Relaxed structures from a DFT study of the MnP-type PtSi(010) / 4 atomic planes of hcp Ru(0001) / MnP-type PtSi(010) junction

They can include metastable forms and reference structures, such as a clean host or a free molecule. Learned potentials proposed many of the starting structures, and made any amorphous part.

The stack (Pt84Ru64Si84), relaxed in r2SCAN under constraints:
232
Lattice="5.5471 0 0 0 18.1478 0 0 0 47" pbc="T T F"
Pt 3.735 0.678 6.5
Pt 0.961 1.357 6.5
Si 4.76 3.022 6.5
Si 1.986 5.063 6.5
Pt 3.735 6.727 6.5
Pt 0.961 7.407 6.5
Si 4.76 9.071 6.5
Si 1.986 11.112 6.5
Pt 3.735 12.776 6.5
Pt 0.961 13.456 6.5
Si 4.76 15.121 6.5
Si 1.986 17.161 6.5
Si 2.779 2.038 8.3
Pt 1.03 3.702 8.3
Pt 3.804 4.382 8.3
Si 0.005 6.047 8.3
Si 2.779 8.087 8.3
Pt 1.03 9.752 8.3
Pt 3.804 10.431 8.3
Si 0.005 12.096 8.3
Si 2.779 14.136 8.3
Pt 1.03 15.801 8.3
Pt 3.804 16.481 8.3
Si 0.005 18.145 8.3
Pt 3.735 0.678 10.1
Pt 0.961 1.357 10.1
Si 4.76 3.022 10.1
Si 1.986 5.063 10.1
Pt 3.735 6.727 10.1
Pt 0.961 7.407 10.1
Si 4.76 9.071 10.1
Si 1.986 11.112 10.1
Pt 3.735 12.776 10.1
Pt 0.961 13.456 10.1
Si 4.76 15.121 10.1
Si 1.986 17.161 10.1
Si 0.006 0.003 11.903
Si 2.786 2.04 11.899
Pt 1.037 3.719 11.911
Pt 3.811 4.365 11.901
Si 0.015 6.044 11.899
Si 2.78 8.085 11.897
Pt 1.021 9.753 11.911
Pt 3.79 10.421 11.882
Si 5.53 12.093 11.889
Si 2.753 14.146 11.883
Pt 1.016 15.814 11.897
Pt 3.796 16.483 11.902
Pt 3.775 0.682 13.683
Pt 0.999 1.368 13.676
Si 4.796 3.027 13.714
Si 2.017 5.065 13.719
Pt 3.776 6.716 13.662
Pt 1.004 7.404 13.685
Si 4.781 9.033 13.663
Si 1.946 11.109 13.719
Pt 3.681 12.797 13.669
Pt 0.908 13.437 13.688
Si 4.722 15.123 13.714
Si 2.007 17.199 13.672
Pt 3.732 10.333 15.319
Pt 0.977 15.906 15.35
Si 2.829 2.071 15.497
Pt 1.06 3.723 15.514
Pt 3.835 4.376 15.503
Si 0.067 6.025 15.505
Si 2.828 8.115 15.506
Si 5.387 12.099 15.494
Si 2.631 14.101 15.51
Si 0.05 18.118 15.517
Pt 0.979 9.836 15.564
Pt 3.764 16.391 15.552
Pt 0.726 13.661 17.032
Pt 3.923 0.748 17.09
Pt 1.144 1.306 17.15
Pt 3.941 6.804 17.147
Pt 1.176 7.341 17.105
Pt 3.508 12.531 17.083
Si 4.928 3.062 17.388
Si 2.205 5.024 17.412
Si 5.123 9.177 17.497
Si 1.426 11.3 17.53
Si 4.205 14.924 17.504
Si 2.309 17.016 17.47
Ru 1.167 3.997 19.286
Ru 3.971 4.089 19.314
Ru 5.358 10.861 19.3
Ru 3.942 8.546 19.443
Ru 2.651 15.384 19.37
Ru 5.493 15.356 19.443
Ru 1.189 17.704 19.435
Ru 2.659 1.748 19.452
Ru 5.288 1.738 19.489
Ru 5.433 6.33 19.463
Ru 2.513 6.362 19.485
Ru 1.238 8.618 19.525
Ru 2.731 10.857 19.464
Ru 3.985 17.642 19.486
Ru 1.275 13.106 19.555
Ru 4.051 13.16 19.579
Ru 2.621 0.224 21.529
Ru 1.201 2.486 21.519
Ru 3.95 2.554 21.513
Ru 2.533 4.763 21.512
Ru 5.381 4.759 21.494
Ru 4.01 7 21.531
Ru 5.344 9.343 21.543
Ru 5.332 0.214 21.572
Ru 1.183 7.069 21.574
Ru 2.635 9.317 21.592
Ru 1.25 11.527 21.582
Ru 4.038 11.591 21.617
Ru 2.627 13.847 21.591
Ru 5.454 13.846 21.604
Ru 1.25 16.138 21.574
Ru 4.014 16.08 21.556
Ru 2.59 1.761 23.639
Ru 5.309 1.763 23.626
Ru 1.178 4.017 23.614
Ru 3.966 4.081 23.649
Ru 2.582 6.291 23.638
Ru 5.419 6.265 23.688
Ru 4.033 8.539 23.656
Ru 1.206 8.608 23.699
Ru 2.683 10.845 23.719
Ru 5.382 10.85 23.736
Ru 1.266 13.054 23.718
Ru 4.015 13.123 23.711
Ru 2.594 15.384 23.701
Ru 5.431 15.395 23.658
Ru 3.966 17.618 23.656
Ru 1.202 17.676 23.674
Ru 1.165 2.448 25.651
Ru 3.941 2.502 25.675
Ru 3.978 6.99 25.705
Ru 2.703 9.247 25.745
Ru 5.475 13.87 25.742
Ru 1.23 16.114 25.744
Ru 5.269 0.253 25.788
Ru 2.484 4.751 25.767
Ru 1.274 7.062 25.788
Ru 5.33 9.278 25.767
Ru 2.557 13.86 25.778
Ru 4.027 16.052 25.795
Ru 2.565 0.224 25.86
Ru 5.405 4.748 25.93
Ru 1.245 11.519 25.916
Ru 4.049 11.611 25.944
Si 1.011 0.685 27.726
Si 3.789 4.309 27.701
Si 0.094 6.431 27.734
Si 3.012 10.583 27.819
Si 0.286 12.546 27.841
Si 2.907 16.74 27.761
Pt 1.708 3.077 28.146
Pt 4.039 8.267 28.125
Pt 1.275 8.804 28.082
Pt 4.071 14.303 28.08
Pt 1.292 14.86 28.14
Pt 4.49 1.948 28.199
Si 2.584 1.507 29.72
Si 5.375 3.509 29.737
Pt 4.235 5.772 29.666
Si 2.388 7.494 29.724
Si 5.148 9.583 29.724
Pt 1.38 11.232 29.726
Pt 4.155 11.886 29.716
Si 2.386 13.537 29.733
Si 5.165 15.638 29.714
Pt 1.45 17.366 29.678
Pt 1.483 5.276 29.91
Pt 4.237 17.85 29.88
Si 0.492 0.485 31.516
Pt 4.306 2.172 31.542
Si 3.268 4.5 31.511
Pt 4.21 8.205 31.544
Si 3.197 10.544 31.511
Si 0.418 12.582 31.515
Pt 1.44 14.926 31.547
Pt 1.533 2.812 31.562
Si 0.434 6.576 31.567
Pt 1.439 8.892 31.568
Pt 4.215 14.24 31.554
Si 3.207 16.557 31.558
Si 2.461 1.463 33.347
Si 5.23 3.516 33.341
Pt 1.424 5.188 33.348
Pt 4.193 5.855 33.319
Si 2.435 7.523 33.333
Si 5.199 9.565 33.331
Pt 1.403 11.245 33.328
Pt 4.177 11.889 33.319
Si 2.427 13.568 33.331
Si 5.208 15.606 33.327
Pt 1.418 17.274 33.329
Pt 4.198 17.942 33.333
Si 0.453 0.489 35.13
Pt 4.251 2.153 35.13
Pt 1.478 2.833 35.13
Si 3.226 4.497 35.13
Si 0.453 6.538 35.13
Pt 4.251 8.202 35.13
Pt 1.478 8.882 35.13
Si 3.226 10.547 35.13
Si 0.453 12.587 35.13
Pt 4.251 14.252 35.13
Pt 1.478 14.931 35.13
Si 3.226 16.596 35.13
Si 2.434 1.473 36.93
Si 5.208 3.513 36.93
Pt 1.409 5.178 36.93
Pt 4.183 5.857 36.93
Si 2.434 7.522 36.93
Si 5.208 9.562 36.93
Pt 1.409 11.227 36.93
Pt 4.183 11.907 36.93
Si 2.434 13.571 36.93
Si 5.208 15.612 36.93
Pt 1.409 17.276 36.93
Pt 4.183 17.956 36.93
Si 0.453 0.489 38.73
Pt 4.251 2.153 38.73
Pt 1.478 2.833 38.73
Si 3.226 4.497 38.73
Si 0.453 6.538 38.73
Pt 4.251 8.202 38.73
Pt 1.478 8.882 38.73
Si 3.226 10.547 38.73
Si 0.453 12.587 38.73
Pt 4.251 14.252 38.73
Pt 1.478 14.931 38.73
Si 3.226 16.596 38.73

The stack (Pt84Ru64Si84), relaxed in r2SCAN under constraints:
232
Lattice="5.5471 0 0 0 18.1478 0 0 0 47" pbc="T T F"
Pt 3.725 0.674 6.5
Pt 0.952 1.354 6.5
Si 4.75 3.018 6.5
Si 1.976 5.059 6.5
Pt 3.725 6.723 6.5
Pt 0.952 7.403 6.5
Si 4.75 9.067 6.5
Si 1.976 11.108 6.5
Pt 3.725 12.773 6.5
Pt 0.952 13.452 6.5
Si 4.75 15.117 6.5
Si 1.976 17.157 6.5
Si 2.769 2.034 8.3
Pt 1.02 3.699 8.3
Pt 3.794 4.378 8.3
Si 5.542 6.043 8.3
Si 2.769 8.083 8.3
Pt 1.02 9.748 8.3
Pt 3.794 10.427 8.3
Si 5.542 12.092 8.3
Si 2.769 14.133 8.3
Pt 1.02 15.797 8.3
Pt 3.794 16.477 8.3
Si 5.542 18.141 8.3
Pt 3.725 0.674 10.1
Pt 0.952 1.354 10.1
Si 4.75 3.018 10.1
Si 1.976 5.059 10.1
Pt 3.725 6.723 10.1
Pt 0.952 7.403 10.1
Si 4.75 9.067 10.1
Si 1.976 11.108 10.1
Pt 3.725 12.773 10.1
Pt 0.952 13.452 10.1
Si 4.75 15.117 10.1
Si 1.976 17.157 10.1
Si 2.773 2.041 11.896
Pt 1.022 3.72 11.907
Pt 3.796 4.365 11.902
Si 5.546 6.044 11.902
Si 2.767 8.079 11.903
Pt 1.006 9.747 11.905
Pt 3.775 10.414 11.894
Si 5.514 12.082 11.883
Si 2.744 14.136 11.889
Pt 1.003 15.809 11.884
Pt 3.782 16.476 11.905
Si 5.541 18.145 11.899
Pt 3.762 0.681 13.681
Pt 0.987 1.369 13.667
Si 4.775 3.023 13.716
Si 2.005 5.062 13.718
Pt 3.757 6.716 13.679
Pt 0.986 7.402 13.69
Si 4.766 9.031 13.676
Si 1.931 11.1 13.723
Pt 3.664 12.788 13.69
Pt 0.892 13.426 13.672
Si 4.705 15.115 13.714
Si 1.992 17.2 13.663
Pt 0.944 15.893 15.315
Pt 3.731 10.315 15.355
Si 2.82 2.064 15.499
Pt 1.042 3.716 15.508
Pt 3.816 4.364 15.509
Si 0.039 6.022 15.509
Si 2.802 8.105 15.529
Si 5.385 12.122 15.512
Si 2.601 14.123 15.495
Si 0.034 18.11 15.5
Pt 0.97 9.835 15.564
Pt 3.737 16.393 15.551
Pt 3.478 12.55 17.039
Pt 3.926 0.744 17.092
Pt 1.143 1.28 17.135
Pt 1.128 7.341 17.117
Pt 0.719 13.699 17.077
Pt 3.897 6.769 17.168
Si 4.953 3.06 17.405
Si 2.134 5.022 17.397
Si 5.046 9.203 17.477
Si 1.389 11.302 17.523
Si 4.167 14.914 17.516
Si 2.33 17.049 17.488
Ru 1.168 4.017 19.329
Ru 3.907 4.122 19.255
Ru 2.543 15.367 19.286
Ru 5.355 10.849 19.359
Ru 2.693 10.88 19.449
Ru 1.12 17.703 19.402
Ru 5.256 1.735 19.465
Ru 2.628 1.767 19.455
Ru 5.406 6.345 19.472
Ru 2.474 6.362 19.504
Ru 3.931 8.532 19.465
Ru 1.173 8.604 19.525
Ru 5.452 15.38 19.453
Ru 3.972 17.625 19.505
Ru 1.218 13.063 19.579
Ru 3.999 13.124 19.561
Ru 1.208 1.084 21.518
Ru 2.603 3.344 21.476
Ru 5.289 3.33 21.503
Ru 1.148 5.538 21.528
Ru 3.958 5.602 21.54
Ru 5.354 7.866 21.548
Ru 3.963 14.719 21.543
Ru 2.531 16.902 21.531
Ru 3.936 1.018 21.555
Ru 2.531 7.879 21.601
Ru 3.969 10.101 21.606
Ru 1.192 10.165 21.592
Ru 2.623 12.366 21.59
Ru 5.346 12.38 21.611
Ru 1.22 14.643 21.594
Ru 5.381 16.923 21.558
Ru 2.623 1.819 23.638
Ru 5.348 1.805 23.618
Ru 1.197 4.022 23.635
Ru 3.966 4.083 23.621
Ru 2.534 6.306 23.626
Ru 1.22 17.689 23.634
Ru 5.353 6.316 23.682
Ru 1.15 8.647 23.7
Ru 3.961 8.583 23.687
Ru 5.289 10.855 23.725
Ru 1.21 13.101 23.71
Ru 3.939 13.167 23.672
Ru 2.531 15.43 23.698
Ru 5.382 15.41 23.667
Ru 3.964 17.616 23.686
Ru 2.604 10.84 23.752
Ru 1.225 1.124 25.65
Ru 4.001 1.061 25.668
Ru 1.175 5.583 25.704
Ru 2.482 7.824 25.723
Ru 3.977 14.709 25.724
Ru 2.698 3.306 25.779
Ru 3.933 5.653 25.77
Ru 5.411 7.84 25.754
Ru 2.635 12.419 25.773
Ru 5.261 12.452 25.762
Ru 1.126 14.631 25.824
Ru 5.454 16.954 25.773
Ru 5.362 3.335 25.859
Ru 1.17 10.168 25.9
Ru 2.547 16.967 25.941
Ru 3.909 10.065 25.976
Si 1.391 2.881 27.702
Si 5.06 4.981 27.747
Si 2.331 15.281 27.743
Si 4.171 17.418 27.711
Si 2.143 9.166 27.829
Si 4.963 11.123 27.82
Pt 0.726 0.481 28.149
Pt 1.137 6.847 28.11
Pt 3.905 7.419 28.061
Pt 1.149 12.901 28.092
Pt 3.932 13.439 28.134
Pt 3.483 1.633 28.19
Si 2.607 0.059 29.732
Si 5.392 2.059 29.714
Pt 0.978 4.346 29.665
Si 2.809 6.079 29.697
Si 0.048 8.162 29.72
Pt 3.824 9.821 29.716
Pt 1.05 10.466 29.724
Si 2.827 12.119 29.728
Si 0.041 14.219 29.727
Pt 3.745 15.937 29.674
Pt 3.739 3.868 29.871
Pt 0.953 16.434 29.911
Pt 3.673 1.393 31.535
Si 1.94 3.082 31.506
Si 4.775 5.151 31.55
Pt 0.995 6.779 31.54
Pt 3.767 7.466 31.545
Si 2.014 9.121 31.511
Si 4.783 11.161 31.51
Pt 3.771 13.501 31.544
Si 4.713 17.214 31.51
Pt 0.899 0.755 31.554
Pt 0.995 12.813 31.561
Si 2.001 15.131 31.564
Si 2.752 0.046 33.337
Si 5.524 2.1 33.344
Pt 3.785 3.767 33.329
Pt 1.018 4.435 33.326
Si 2.777 6.102 33.322
Si 0.008 8.137 33.326
Pt 3.805 9.816 33.32
Pt 1.032 10.462 33.325
Si 2.783 12.14 33.33
Si 0.002 14.184 33.329
Pt 3.79 15.854 33.318
Pt 1.012 16.52 33.345
Pt 0.961 0.727 35.127
Pt 3.735 1.407 35.127
Si 1.986 3.071 35.127
Si 4.76 5.112 35.127
Pt 0.961 6.776 35.127
Pt 3.735 7.456 35.127
Si 1.986 9.12 35.127
Si 4.76 11.161 35.127
Pt 0.961 12.825 35.127
Pt 3.735 13.505 35.127
Si 1.986 15.17 35.127
Si 4.76 17.21 35.127
Si 2.779 0.046 36.927
Si 0.005 2.087 36.927
Pt 3.804 3.752 36.927
Pt 1.03 4.431 36.927
Si 2.779 6.096 36.927
Si 0.005 8.136 36.927
Pt 3.804 9.801 36.927
Pt 1.03 10.48 36.927
Si 2.779 12.145 36.927
Si 0.005 14.186 36.927
Pt 3.804 15.85 36.927
Pt 1.03 16.53 36.927
Pt 0.961 0.727 38.726
Pt 3.735 1.407 38.726
Si 1.986 3.071 38.726
Si 4.76 5.112 38.726
Pt 0.961 6.776 38.726
Pt 3.735 7.456 38.726
Si 1.986 9.12 38.726
Si 4.76 11.161 38.726
Pt 0.961 12.825 38.726
Pt 3.735 13.505 38.726
Si 1.986 15.17 38.726
Si 4.76 17.21 38.726

The stack (Pt86Ru64Si86), relaxed in r2SCAN under constraints:
236
Lattice="5.5471 0 0 0 18.1478 0 0 0 47" pbc="T T F"
Si 2.89 1.57 6.5
Si 0.116 3.611 6.5
Pt 1.865 5.275 6.5
Pt 4.638 5.955 6.5
Si 2.89 7.62 6.5
Si 0.116 9.66 6.5
Pt 1.865 11.325 6.5
Pt 4.638 12.004 6.5
Si 2.89 13.669 6.5
Si 0.116 15.709 6.5
Pt 1.865 17.374 6.5
Pt 4.638 18.054 6.5
Si 0.908 0.586 8.3
Pt 4.707 2.251 8.3
Pt 1.933 2.93 8.3
Si 3.682 4.595 8.3
Si 0.908 6.635 8.3
Pt 4.707 8.3 8.3
Pt 1.933 8.98 8.3
Si 3.682 10.644 8.3
Si 0.908 12.685 8.3
Pt 4.707 14.349 8.3
Pt 1.933 15.029 8.3
Si 3.682 16.693 8.3
Si 2.89 1.57 10.1
Si 0.116 3.611 10.1
Pt 1.865 5.275 10.1
Pt 4.638 5.955 10.1
Si 2.89 7.62 10.1
Si 0.116 9.66 10.1
Pt 1.865 11.325 10.1
Pt 4.638 12.004 10.1
Si 2.89 13.669 10.1
Si 0.116 15.709 10.1
Pt 1.865 17.374 10.1
Pt 4.638 18.054 10.1
Si 0.892 0.647 11.834
Pt 4.676 2.269 11.891
Pt 1.911 2.957 11.912
Si 3.671 4.606 11.903
Si 0.902 6.617 11.935
Pt 4.704 8.315 11.945
Pt 1.931 8.932 11.907
Si 3.675 10.629 11.897
Si 0.907 12.674 11.884
Pt 4.7 14.34 11.886
Pt 1.927 15.01 11.883
Si 3.681 16.691 11.875
Pt 1.862 17.468 13.546
Pt 1.887 11.324 13.641
Si 2.875 1.589 13.709
Si 0.115 3.611 13.712
Pt 4.639 5.94 13.696
Si 2.893 7.58 13.748
Pt 4.673 11.974 13.707
Si 2.96 13.634 13.664
Si 0.061 15.759 13.668
Pt 4.633 18.041 13.675
Pt 1.866 5.263 13.759
Si 0.082 9.62 13.807
Pt 1.905 15.135 15.084
Pt 4.68 2.268 15.417
Pt 1.797 8.921 15.395
Si 0.899 12.784 15.4
Si 0.887 0.536 15.47
Si 3.673 4.505 15.517
Si 3.682 10.594 15.496
Pt 4.661 14.428 15.507
Si 3.679 16.711 15.51
Pt 1.903 2.799 15.604
Si 0.854 6.604 15.603
Pt 4.55 8.236 15.682
Pt 1.958 11.418 16.977
Pt 4.659 0.024 17.136
Pt 1.917 17.32 17.112
Pt 1.973 5.21 17.195
Pt 4.822 5.586 17.24
Pt 4.74 11.969 17.188
Si 2.777 1.503 17.536
Pt 1.524 14.02 17.489
Si 0.322 3.117 17.574
Si 3.188 7.263 17.674
Si 0.045 15.988 17.709
Si 1.53 9.301 17.834
Si 4.606 9.6 17.816
Si 3.868 14.157 17.806
Ru 4.465 1.991 19.325
Ru 1.672 2.038 19.545
Ru 3.088 8.831 19.496
Ru 3.108 4.334 19.595
Ru 0.266 4.379 19.582
Ru 1.644 6.558 19.643
Ru 0.326 17.884 19.619
Ru 3.045 17.885 19.626
Ru 4.482 6.588 19.746
Ru 0.22 13.298 19.736
Ru 1.666 15.637 19.675
Ru 4.387 15.593 19.68
Ru 0.263 8.831 19.752
Ru 1.653 11.105 19.766
Ru 4.416 11.137 19.816
Ru 2.92 13.301 19.793
Ru 3.088 2.741 21.606
Ru 1.661 0.491 21.684
Ru 4.467 0.482 21.674
Ru 0.241 2.752 21.66
Ru 1.701 5.001 21.687
Ru 4.41 5.023 21.729
Ru 0.272 16.35 21.749
Ru 0.291 7.273 21.797
Ru 3.01 7.317 21.77
Ru 1.654 9.563 21.843
Ru 1.605 14.087 21.847
Ru 4.4 14.074 21.815
Ru 3.034 16.351 21.754
Ru 4.398 9.539 21.873
Ru 0.261 11.808 21.858
Ru 3.009 11.781 21.88
Ru 1.681 2.039 23.767
Ru 4.428 2.012 23.789
Ru 0.292 4.282 23.775
Ru 3.036 4.258 23.805
Ru 4.399 6.548 23.85
Ru 0.29 17.895 23.833
Ru 3.085 17.881 23.801
Ru 1.68 6.503 23.877
Ru 0.28 8.798 23.918
Ru 1.656 15.618 23.894
Ru 4.418 15.619 23.899
Ru 2.989 8.819 23.96
Ru 1.602 11.079 24.042
Ru 4.449 11.069 23.988
Ru 0.223 13.338 23.974
Ru 3.029 13.329 23.964
Ru 0.274 2.684 25.83
Ru 1.77 0.52 25.857
Ru 4.47 0.522 25.912
Ru 3.037 2.716 25.881
Ru 4.427 4.989 25.895
Ru 0.208 7.232 25.901
Ru 3.046 7.263 26.003
Ru 1.645 14.083 26.022
Ru 4.365 14.084 26.029
Ru 3.023 16.332 25.972
Ru 0.304 16.375 25.967
Ru 4.423 9.442 26.065
Ru 1.582 9.486 26.053
Ru 3.019 11.782 26.102
Ru 1.602 4.99 26.151
Ru 0.226 11.829 26.323
Si 0.084 4.219 27.831
Si 3.16 4.517 27.813
Si 0.826 17.805 27.844
Si 4.646 15.977 27.936
Si 1.501 6.557 27.973
Si 4.371 10.703 28.074
Si 1.914 12.316 28.112
Pt 3.169 17.943 28.16
Pt 5.418 8.237 28.407
Pt 5.505 1.848 28.457
Pt 2.719 8.607 28.453
Pt 0.033 13.794 28.513
Pt 2.774 14.647 28.536
Pt 2.739 2.398 28.67
Pt 0.143 5.582 29.965
Si 3.84 7.214 30.044
Pt 2.789 11.019 30.042
Si 1.013 3.223 30.149
Si 1.019 9.314 30.131
Si 1.013 15.256 30.138
Pt 0.034 17.54 30.143
Si 3.797 1.034 30.248
Pt 0.013 11.551 30.232
Si 3.805 13.282 30.178
Pt 2.896 4.896 30.253
Pt 2.789 16.831 30.565
Si 4.612 4.199 31.84
Pt 0.021 1.846 31.941
Si 1.8 6.238 31.899
Pt 2.828 8.555 31.887
Si 4.578 10.207 31.937
Si 1.818 12.23 31.938
Si 1.734 0.185 31.984
Pt 2.807 2.494 32.006
Pt 0.054 7.879 31.952
Pt 0.061 13.926 31.974
Si 4.633 16.207 31.981
Pt 2.831 14.498 32.102
Pt 2.762 4.887 33.74
Pt 5.536 5.504 33.703
Si 3.791 7.202 33.712
Si 1.022 9.213 33.745
Pt 2.782 10.862 33.735
Si 3.786 1.145 33.764
Si 1.018 3.191 33.75
Pt 0.017 11.55 33.757
Si 3.8 13.172 33.814
Si 1.013 15.276 33.773
Pt 2.766 16.957 33.765
Pt 5.54 17.628 33.761
Si 1.803 0.151 35.548
Pt 0.054 1.815 35.548
Pt 2.828 2.495 35.548
Si 4.577 4.16 35.548
Si 1.803 6.2 35.548
Pt 0.054 7.865 35.548
Pt 2.828 8.544 35.548
Si 4.577 10.209 35.548
Si 1.803 12.249 35.548
Pt 0.054 13.914 35.548
Pt 2.828 14.594 35.548
Si 4.577 16.258 35.548
Si 3.784 1.135 37.347
Si 1.011 3.175 37.347
Pt 2.759 4.84 37.347
Pt 5.533 5.52 37.347
Si 3.784 7.184 37.347
Si 1.011 9.225 37.347
Pt 2.759 10.889 37.347
Pt 5.533 11.569 37.347
Si 3.784 13.233 37.347
Si 1.011 15.274 37.347
Pt 2.759 16.939 37.347
Pt 5.533 17.618 37.347
Si 1.803 0.151 39.147
Pt 0.054 1.815 39.147
Pt 2.828 2.495 39.147
Si 4.577 4.16 39.147
Si 1.803 6.2 39.147
Pt 0.054 7.865 39.147
Pt 2.828 8.544 39.147
Si 4.577 10.209 39.147
Si 1.803 12.249 39.147
Pt 0.054 13.914 39.147
Pt 2.828 14.594 39.147
Si 4.577 16.258 39.147
